Relaxed structures: Ta2Ni

In Ta2Ni, a fraction x of the Ta atoms was replaced by Nb. Every composition used one cell of 6 atoms with 4 of these sites, and the atoms and the lattice relaxed.

Ta2Ni (Fmmm), relaxed in rVV10 (VASP):
{"group": "Fmmm", "cell": {"a": 3.702, "b": 4.264, "c": 12.224}, "sites": [["Ni", "4a", 0, 0, 0], ["Ta", "8i", 0, 0, 0.3447]]}

Ta2Ni (Fmmm), relaxed in N12 (VASP):
{"group": "Fmmm", "cell": {"a": 3.534, "b": 4.213, "c": 12.219}, "sites": [["Ni", "4a", 0, 0, 0], ["Ta", "8i", 0, 0, 0.3446]]}

Ta3NbNi2 (Amm2), relaxed in PBEsol (our DFT code):
{"group": "Amm2", "cell": {"a": 3.566, "b": 4.186, "c": 12.158}, "sites": [["Nb", "2b", 0.5, 0, 0.8445], ["Ni", "2a", 0, 0, 0.0004], ["Ni", "2b", 0.5, 0, 0.5006], ["Ta", "2a", 0, 0, 0.3451], ["Ta", "2a", 0, 0, 0.6551], ["Ta", "2b", 0.5, 0, 0.1543]]}

Ta3NbNi2 (Amm2), relaxed in HSE06 (our DFT code):
{"group": "Amm2", "cell": {"a": 3.611, "b": 4.179, "c": 12.207}, "sites": [["Nb", "2b", 0.5, 0, 0.844], ["Ni", "2a", 0, 0, 0.0004], ["Ni", "2b", 0.5, 0, 0.5006], ["Ta", "2a", 0, 0, 0.3445], ["Ta", "2a", 0, 0, 0.6558], ["Ta", "2b", 0.5, 0, 0.1547]]}

TaNbNi (Cmmm), relaxed in PBEsol (our DFT code):
{"group": "Cmmm", "cell": {"a": 4.183, "b": 12.212, "c": 3.548}, "sites": [["Nb", "4j", 0, 0.1548, 0.5], ["Ni", "2a", 0, 0, 0], ["Ni", "2c", 0, 0.5, 0.5], ["Ta", "4i", 0, 0.3452, 0]]}

TaNbNi (Cmmm), relaxed in rVV10 (VASP):
{"group": "Cmmm", "cell": {"a": 4.284, "b": 12.397, "c": 3.638}, "sites": [["Nb", "4j", 0, 0.1554, 0.5], ["Ni", "2a", 0, 0, 0], ["Ni", "2c", 0, 0.5, 0.5], ["Ta", "4i", 0, 0.3449, 0]]}

TaNbNi (Cmmm), relaxed in N12 (VASP):
{"group": "Cmmm", "cell": {"a": 4.205, "b": 12.312, "c": 3.514}, "sites": [["Nb", "4j", 0, 0.1551, 0.5], ["Ni", "2a", 0, 0, 0], ["Ni", "2c", 0, 0.5, 0.5], ["Ta", "4i", 0, 0.3452, 0]]}

TaNbNi (Cmmm), relaxed in HSE06 (our DFT code):
{"group": "Cmmm", "cell": {"a": 4.187, "b": 12.276, "c": 3.572}, "sites": [["Nb", "4j", 0, 0.1554, 0.5], ["Ni", "2a", 0, 0, 0], ["Ni", "2c", 0, 0.5, 0.5], ["Ta", "4i", 0, 0.3444, 0]]}

TaNb3Ni2 (Amm2), relaxed in PBEsol (our DFT code):
{"group": "Amm2", "cell": {"a": 3.538, "b": 4.174, "c": 12.258}, "sites": [["Nb", "2a", 0, 0, 0.3455], ["Nb", "2a", 0, 0, 0.6549], ["Nb", "2b", 0.5, 0, 0.8447], ["Ni", "2a", 0, 0, 0.0005], ["Ni", "2b", 0.5, 0, 0.5006], ["Ta", "2b", 0.5, 0, 0.1538]]}

TaNb3Ni2 (Amm2), relaxed in HSE06 (our DFT code):
{"group": "Amm2", "cell": {"a": 3.535, "b": 4.193, "c": 12.348}, "sites": [["Nb", "2a", 0, 0, 0.3446], ["Nb", "2a", 0, 0, 0.6557], ["Nb", "2b", 0.5, 0, 0.8437], ["Ni", "2a", 0, 0, 0.0005], ["Ni", "2b", 0.5, 0, 0.5008], ["Ta", "2b", 0.5, 0, 0.1547]]}
